Relaxed structures from a DFT study of NH3 adsorbed on hydroxylated bixbyite Y2O3(111), with 3.1 bridging OH per nm²

They can include metastable forms and reference structures, such as a clean host or a free molecule. Learned potentials proposed many of the starting structures, and made any amorphous part.

A slab (H15NO78Y48), relaxed in r2SCAN+rVV10 with the first 49 atoms held:
142
Lattice="14.9658 0 0 -7.4829 12.9608 0 0 0 28" pbc="T T F"
H -1.825 3.313 5.002
H 5.525 9.718 5.001
H -3.696 12.884 5
H 0.259 6.599 5.153
H -1.896 9.438 5.152
H 1.629 9.884 5.155
O -1.912 3.443 5.949
O 5.454 9.578 5.948
O -3.539 12.895 5.947
O 0.044 6.606 6.089
O -1.782 9.615 6.089
O 1.737 9.692 6.09
O 3.625 6.319 6.573
O -3.821 6.657 6.573
O 0.195 12.936 6.573
O 10.947 0.073 6.771
O 9.253 3.142 6.771
O 2.075 3.438 6.77
O 5.58 3.372 6.772
O 7.615 6.438 6.772
O 9.425 9.44 6.77
Y -1.958 5.545 7.085
Y 3.656 8.487 7.086
Y -1.699 11.879 7.085
Y 3.739 2.058 7.239
Y 7.326 2.067 7.162
Y 11.31 2.204 7.24
Y 9.509 5.306 7.162
Y 5.612 5.577 7.162
Y 7.397 8.688 7.24
Y 1.765 5.472 7.426
Y -0.001 8.637 7.362
Y -3.624 8.691 7.426
Y 1.857 11.748 7.427
Y 0.221 2.395 7.503
Y -5.519 11.567 7.505
Y 5.295 11.95 7.504
O 1.839 0.818 7.775
O 13.335 1.179 7.775
O 7.274 10.954 7.776
O 5.481 0.798 8.087
O 11.531 4.343 8.086
O -0.264 4.528 8.118
O 5.435 7.81 8.087
O 3.69 10.464 8.118
O -3.429 10.92 8.118
O -1.657 7.545 8.301
O 1.773 7.75 8.301
O -0.12 10.617 8.302
O 7.565 2.316 9.304
O 5.689 5.241 9.307
O 9.162 5.384 9.3
O 11.031 1.929 9.473
O 3.636 2.437 9.481
O 7.77 8.581 9.471
O 2.033 5.159 9.648
O -4.044 8.612 9.643
O 2.004 12.156 9.635
O 0.23 2.151 9.736
O -5.73 11.675 9.742
O 5.51 12.082 9.734
Y 2.1 0.939 10.114
Y 13.095 1.344 10.111
Y 7.254 10.66 10.113
Y 5.613 1.336 10.19
Y 10.991 4.193 10.185
Y 5.824 7.42 10.188
Y -0.003 4.324 10.328
Y -3.735 10.777 10.347
Y 3.742 10.804 10.322
Y 7.473 4.314 10.357
Y 9.134 1.226 10.473
Y 3.963 4.438 10.486
Y 1.863 7.292 10.537
Y 9.333 7.29 10.462
Y -2.124 7.697 10.543
Y 0.246 10.951 10.514
O -0.249 6.496 10.924
O 1.987 9.514 10.902
O -1.718 9.91 10.875
O 4.022 0.004 11.021
O 12.929 3.471 11.01
O 5.488 9.46 11.009
O 7.199 0.075 11.172
O 11.301 6.187 11.176
O 3.928 6.703 11.191
O 5.776 3.224 11.392
O 9.27 3.396 11.384
O 7.371 6.326 11.382
O 13.188 0.868 12.35
O 1.642 1.103 12.351
O 7.617 10.974 12.354
O 0.264 4.141 12.543
O 9.449 7.845 12.536
O 3.775 11.136 12.533
O 9.555 0.848 12.568
O 3.428 4.28 12.582
O -3.995 10.608 12.611
O 0.259 10.703 12.824
O 1.614 7.467 12.866
O -1.913 7.834 12.89
Y -0.252 6.26 13.147
Y 2.192 9.653 13.135
Y -1.844 10.071 13.146
Y -1.76 3.159 13.217
Y 5.621 9.857 13.213
Y -3.865 12.893 13.228
Y 7.485 12.954 13.287
Y 3.64 6.423 13.427
Y 11.171 6.561 13.425
Y 0.115 12.95 13.41
Y 9.362 3.057 13.535
Y 5.441 3.326 13.543
Y 7.62 6.569 13.53
Y 11.325 0.155 13.572
Y 1.946 3.083 13.574
Y 9.155 9.691 13.583
O 7.357 2.215 13.922
O -2.094 5.198 13.868
O 9.359 5.256 13.914
O 5.691 5.495 13.923
O 4.01 8.565 13.871
O -1.914 12.218 13.851
O 3.801 1.966 14.105
O 11.359 2.318 14.104
O 7.254 8.659 14.092
O -0.05 2.029 14.564
O 5.745 11.902 14.565
O -5.702 11.973 14.568
O 1.913 5.2 14.721
O 2.028 12.047 14.721
O -4.391 8.363 14.993
H -0.285 2.039 15.495
H 5.851 11.696 15.497
H -5.598 12.171 15.502
H -2.798 9.142 15.638
N -1.864 9.583 15.632
H 1.839 5.318 15.672
H 1.969 11.921 15.671
H 10.212 8.062 15.831
H -1.92 10.481 16.1
H -1.238 8.991 16.163

A slab (H15NO78Y48), relaxed in r2SCAN+rVV10 with the first 49 atoms held:
142
Lattice="14.9658 0 0 -7.4829 12.9608 0 0 0 28" pbc="T T F"
H -1.825 3.313 5.002
H 5.525 9.718 5.001
H -3.696 12.884 5
H 0.259 6.599 5.153
H -1.896 9.438 5.152
H 1.629 9.884 5.155
O -1.912 3.443 5.949
O 5.454 9.578 5.948
O -3.539 12.895 5.947
O 0.044 6.606 6.089
O -1.782 9.615 6.089
O 1.737 9.692 6.09
O 3.625 6.319 6.573
O -3.821 6.657 6.573
O 0.195 12.936 6.573
O 10.947 0.073 6.771
O 9.253 3.142 6.771
O 2.075 3.438 6.77
O 5.58 3.372 6.772
O 7.615 6.438 6.772
O 9.425 9.44 6.77
Y -1.958 5.545 7.085
Y 3.656 8.487 7.086
Y -1.699 11.879 7.085
Y 3.739 2.058 7.239
Y 7.326 2.067 7.162
Y 11.31 2.204 7.24
Y 9.509 5.306 7.162
Y 5.612 5.577 7.162
Y 7.397 8.688 7.24
Y 1.765 5.472 7.426
Y -0.001 8.637 7.362
Y -3.624 8.691 7.426
Y 1.857 11.748 7.427
Y 0.221 2.395 7.503
Y -5.519 11.567 7.505
Y 5.295 11.95 7.504
O 1.839 0.818 7.775
O 13.335 1.179 7.775
O 7.274 10.954 7.776
O 5.481 0.798 8.087
O 11.531 4.343 8.086
O -0.264 4.528 8.118
O 5.435 7.81 8.087
O 3.69 10.464 8.118
O -3.429 10.92 8.118
O -1.657 7.545 8.301
O 1.773 7.75 8.301
O -0.12 10.617 8.302
O 7.567 2.328 9.3
O 5.709 5.246 9.305
O 9.179 5.408 9.307
O 11.031 1.935 9.471
O 3.64 2.438 9.473
O 7.777 8.588 9.481
O 2.045 5.141 9.634
O -4.03 8.615 9.648
O 1.999 12.151 9.644
O 0.227 2.142 9.733
O -5.734 11.681 9.737
O 5.494 12.079 9.742
Y 2.102 0.943 10.112
Y 13.09 1.342 10.112
Y 7.248 10.667 10.115
Y 5.62 1.341 10.186
Y 10.999 4.201 10.188
Y 5.835 7.426 10.191
Y 0.005 4.312 10.321
Y -3.734 10.796 10.328
Y 3.719 10.801 10.347
Y 7.485 4.326 10.357
Y 9.132 1.227 10.462
Y 3.979 4.432 10.473
Y 1.879 7.267 10.514
Y 9.347 7.304 10.486
Y -2.097 7.696 10.538
Y 0.246 10.946 10.544
O -0.234 6.477 10.902
O 1.96 9.488 10.875
O -1.731 9.923 10.924
O 4.026 0.023 11.011
O 12.933 3.472 11.008
O 5.477 9.47 11.021
O 7.192 0.075 11.176
O 11.326 6.202 11.191
O 3.95 6.682 11.172
O 5.791 3.229 11.384
O 9.278 3.408 11.382
O 7.389 6.34 11.393
O 13.18 0.871 12.353
O 1.642 1.1 12.351
O 7.619 10.981 12.352
O 9.554 0.849 12.537
O 0.276 4.117 12.532
O -4.028 10.657 12.542
O 3.441 4.257 12.568
O 9.478 7.846 12.583
O 3.703 11.111 12.611
O 1.659 7.379 12.822
O -1.82 7.823 12.865
O 0.26 10.695 12.89
Y -0.217 6.229 13.136
Y 2.162 9.515 13.146
Y -1.936 10.042 13.148
Y -1.756 3.158 13.212
Y 5.617 9.855 13.228
Y -3.865 12.9 13.217
Y 7.478 12.957 13.288
Y 7.581 0 13.425
Y 3.676 6.38 13.41
Y -3.738 6.591 13.427
Y 9.364 3.071 13.53
Y 5.452 3.319 13.535
Y 7.645 6.58 13.543
Y 11.3 0.181 13.583
Y 1.956 3.07 13.572
Y 9.181 9.728 13.574
O 4.056 8.504 13.85
O 7.357 2.222 13.915
O -2.068 5.2 13.871
O 9.398 5.279 13.924
O 5.724 5.476 13.922
O -1.933 12.169 13.869
O 3.813 1.96 14.104
O 11.357 2.342 14.092
O 7.287 8.68 14.105
O -0.047 2.029 14.565
O 5.739 11.907 14.568
O -5.699 11.983 14.564
O 1.931 5.178 14.718
O -3.93 8.702 14.719
O 1.958 12.573 14.994
H -0.279 2.042 15.497
H 5.858 11.719 15.503
H -5.572 12.182 15.495
N 1.735 9.78 15.628
H 1.821 10.81 15.629
H 1.853 5.292 15.669
H -3.789 8.707 15.669
H 9.362 0.081 15.83
H 2.534 9.382 16.11
H 0.903 9.538 16.15

A slab (H15NO78Y48), relaxed in r2SCAN+rVV10 with the first 49 atoms held:
142
Lattice="14.9658 0 0 -7.4829 12.9608 0 0 0 28" pbc="T T F"
H -1.825 3.313 5.002
H 5.525 9.718 5.001
H -3.696 12.884 5
H 0.259 6.599 5.153
H -1.896 9.438 5.152
H 1.629 9.884 5.155
O -1.912 3.443 5.949
O 5.454 9.578 5.948
O -3.539 12.895 5.947
O 0.044 6.606 6.089
O -1.782 9.615 6.089
O 1.737 9.692 6.09
O 3.625 6.319 6.573
O -3.821 6.657 6.573
O 0.195 12.936 6.573
O 10.947 0.073 6.771
O 9.253 3.142 6.771
O 2.075 3.438 6.77
O 5.58 3.372 6.772
O 7.615 6.438 6.772
O 9.425 9.44 6.77
Y -1.958 5.545 7.085
Y 3.656 8.487 7.086
Y -1.699 11.879 7.085
Y 3.739 2.058 7.239
Y 7.326 2.067 7.162
Y 11.31 2.204 7.24
Y 9.509 5.306 7.162
Y 5.612 5.577 7.162
Y 7.397 8.688 7.24
Y 1.765 5.472 7.426
Y -0.001 8.637 7.362
Y -3.624 8.691 7.426
Y 1.857 11.748 7.427
Y 0.221 2.395 7.503
Y -5.519 11.567 7.505
Y 5.295 11.95 7.504
O 1.839 0.818 7.775
O 13.335 1.179 7.775
O 7.274 10.954 7.776
O 5.481 0.798 8.087
O 11.531 4.343 8.086
O -0.264 4.528 8.118
O 5.435 7.81 8.087
O 3.69 10.464 8.118
O -3.429 10.92 8.118
O -1.657 7.545 8.301
O 1.773 7.75 8.301
O -0.12 10.617 8.302
O 7.572 2.312 9.309
O 5.701 5.242 9.309
O 9.173 5.396 9.308
O 11.026 1.926 9.478
O 3.64 2.444 9.48
O 7.779 8.581 9.478
O 2.047 5.158 9.643
O -4.038 8.606 9.643
O 1.99 12.148 9.643
O 0.23 2.149 9.732
O -5.737 11.684 9.735
O 5.505 12.079 9.734
Y 2.099 0.945 10.117
Y 13.095 1.343 10.112
Y 7.254 10.664 10.112
Y 5.616 1.341 10.19
Y 10.993 4.188 10.188
Y 5.839 7.421 10.189
Y 0.005 4.321 10.323
Y -3.742 10.792 10.323
Y 3.732 10.8 10.32
Y 7.483 4.315 10.358
Y 9.131 1.213 10.492
Y 3.972 4.441 10.489
Y 1.876 7.294 10.536
Y 9.346 7.294 10.486
Y -2.104 7.684 10.536
Y 0.224 10.935 10.535
O -0.223 6.487 10.91
O 1.972 9.519 10.908
O -1.753 9.907 10.909
O 4.025 0.021 11.009
O 12.932 3.474 11.006
O 5.491 9.459 11.013
O 7.186 0.059 11.19
O 11.317 6.189 11.188
O 3.945 6.706 11.193
O 5.785 3.23 11.394
O 9.273 3.39 11.393
O 7.388 6.33 11.392
O 13.188 0.871 12.344
O 1.642 1.102 12.355
O 7.622 10.967 12.352
O 0.276 4.123 12.529
O -4.048 10.656 12.53
O 3.768 11.123 12.524
O 9.535 0.823 12.589
O 3.436 4.288 12.588
O 9.473 7.836 12.586
O 1.643 7.466 12.857
O -1.837 7.804 12.855
O 0.194 10.642 12.852
Y -0.205 6.239 13.147
Y 2.175 9.664 13.149
Y -1.974 10.015 13.146
Y -1.758 3.154 13.214
Y 5.627 9.881 13.208
Y -3.869 12.903 13.219
Y 7.471 12.949 13.308
Y 3.651 6.429 13.424
Y -3.737 6.574 13.423
Y 0.087 12.903 13.425
Y 9.358 3.044 13.543
Y 5.451 3.329 13.546
Y 7.648 6.566 13.54
Y 11.335 0.139 13.578
Y 1.95 3.077 13.571
Y 9.182 9.725 13.57
O 7.348 2.189 13.927
O -2.063 5.196 13.873
O 9.392 5.26 13.924
O 5.708 5.502 13.933
O 4.013 8.576 13.915
O -1.948 12.145 13.874
O 3.814 1.968 14.096
O 11.357 2.312 14.091
O 7.285 8.665 14.125
O 5.746 11.937 14.526
O -0.045 2.038 14.56
O -5.688 11.974 14.561
O 1.884 5.215 14.7
O -3.912 8.713 14.701
O 2.031 11.951 14.691
H 5.711 11.422 15.359
H -0.294 2.017 15.488
H -5.592 12.165 15.497
H 1.791 5.333 15.648
H -3.753 8.728 15.648
H 1.982 11.823 15.642
H 4.731 9.168 15.895
H 6.341 9.152 15.979
N 5.522 9.681 16.288
H 5.466 9.637 17.298

A slab (H15NO78Y48), relaxed in r2SCAN+rVV10 with the first 49 atoms held:
142
Lattice="14.9658 0 0 -7.4829 12.9608 0 0 0 28" pbc="T T F"
H -1.825 3.313 5.002
H 5.525 9.718 5.001
H -3.696 12.884 5
H 0.259 6.599 5.153
H -1.896 9.438 5.152
H 1.629 9.884 5.155
O -1.912 3.443 5.949
O 5.454 9.578 5.948
O -3.539 12.895 5.947
O 0.044 6.606 6.089
O -1.782 9.615 6.089
O 1.737 9.692 6.09
O 3.625 6.319 6.573
O -3.821 6.657 6.573
O 0.195 12.936 6.573
O 10.947 0.073 6.771
O 9.253 3.142 6.771
O 2.075 3.438 6.77
O 5.58 3.372 6.772
O 7.615 6.438 6.772
O 9.425 9.44 6.77
Y -1.958 5.545 7.085
Y 3.656 8.487 7.086
Y -1.699 11.879 7.085
Y 3.739 2.058 7.239
Y 7.326 2.067 7.162
Y 11.31 2.204 7.24
Y 9.509 5.306 7.162
Y 5.612 5.577 7.162
Y 7.397 8.688 7.24
Y 1.765 5.472 7.426
Y -0.001 8.637 7.362
Y -3.624 8.691 7.426
Y 1.857 11.748 7.427
Y 0.221 2.395 7.503
Y -5.519 11.567 7.505
Y 5.295 11.95 7.504
O 1.839 0.818 7.775
O 13.335 1.179 7.775
O 7.274 10.954 7.776
O 5.481 0.798 8.087
O 11.531 4.343 8.086
O -0.264 4.528 8.118
O 5.435 7.81 8.087
O 3.69 10.464 8.118
O -3.429 10.92 8.118
O -1.657 7.545 8.301
O 1.773 7.75 8.301
O -0.12 10.617 8.302
O 7.569 2.317 9.306
O 5.697 5.242 9.308
O 9.168 5.392 9.305
O 11.028 1.927 9.475
O 3.638 2.443 9.478
O 7.775 8.581 9.476
O 2.04 5.157 9.644
O -4.04 8.61 9.645
O 1.994 12.153 9.641
O 0.229 2.147 9.735
O -5.73 11.68 9.739
O 5.506 12.082 9.734
Y 2.101 0.941 10.112
Y 13.094 1.343 10.11
Y 7.254 10.663 10.112
Y 5.613 1.345 10.186
Y 10.992 4.192 10.187
Y 5.833 7.422 10.189
Y 0.002 4.321 10.325
Y -3.729 10.784 10.339
Y 3.735 10.803 10.321
Y 7.479 4.319 10.359
Y 9.132 1.221 10.478
Y 3.968 4.442 10.487
Y 1.869 7.292 10.535
Y 9.341 7.294 10.477
Y -2.11 7.689 10.539
Y 0.225 10.94 10.531
O -0.231 6.486 10.914
O 1.977 9.517 10.904
O -1.736 9.901 10.906
O 4.028 0.019 11.016
O 12.929 3.47 11.01
O 5.488 9.461 11.009
O 7.186 0.073 11.179
O 11.309 6.188 11.182
O 3.936 6.704 11.19
O 5.78 3.231 11.394
O 9.273 3.393 11.389
O 7.38 6.33 11.389
O 7.618 10.982 12.35
O 13.18 0.865 12.351
O 1.643 1.105 12.351
O 0.267 4.125 12.535
O 3.767 11.136 12.532
O 9.539 0.835 12.578
O 3.43 4.287 12.586
O 9.463 7.84 12.566
O -4.018 10.648 12.566
O 0.219 10.683 12.836
O 1.627 7.467 12.858
O -1.861 7.802 12.857
Y -0.223 6.245 13.149
Y 2.178 9.656 13.134
Y -1.763 3.158 13.217
Y 5.623 9.856 13.214
Y -1.923 10.002 13.188
Y -3.865 12.9 13.22
Y 7.483 12.957 13.285
Y 3.646 6.432 13.425
Y -3.76 6.574 13.426
Y 0.091 12.934 13.401
Y 9.357 3.059 13.54
Y 5.444 3.334 13.544
Y 7.635 6.575 13.54
Y 11.319 0.15 13.568
Y 1.949 3.082 13.573
Y 9.175 9.713 13.575
O 7.35 2.206 13.923
O -2.076 5.194 13.878
O 9.377 5.261 13.92
O 5.699 5.501 13.926
O 4.006 8.573 13.876
O -1.937 12.188 13.912
O 3.807 1.97 14.102
O 11.352 2.312 14.103
O 7.27 8.672 14.092
O -0.05 2.03 14.564
O 5.741 11.903 14.564
O -5.7 11.982 14.566
O 1.886 5.212 14.706
O 2.007 11.99 14.726
O -4.065 8.597 14.759
H -0.287 2.04 15.495
H 5.853 11.691 15.494
H -5.592 12.186 15.498
H -1.486 11.015 15.633
H 1.802 5.334 15.655
H -3.864 8.617 15.696
N -1.121 10.058 15.666
H 1.998 11.94 15.685
H -0.118 10.145 15.786
H -1.491 9.588 16.484
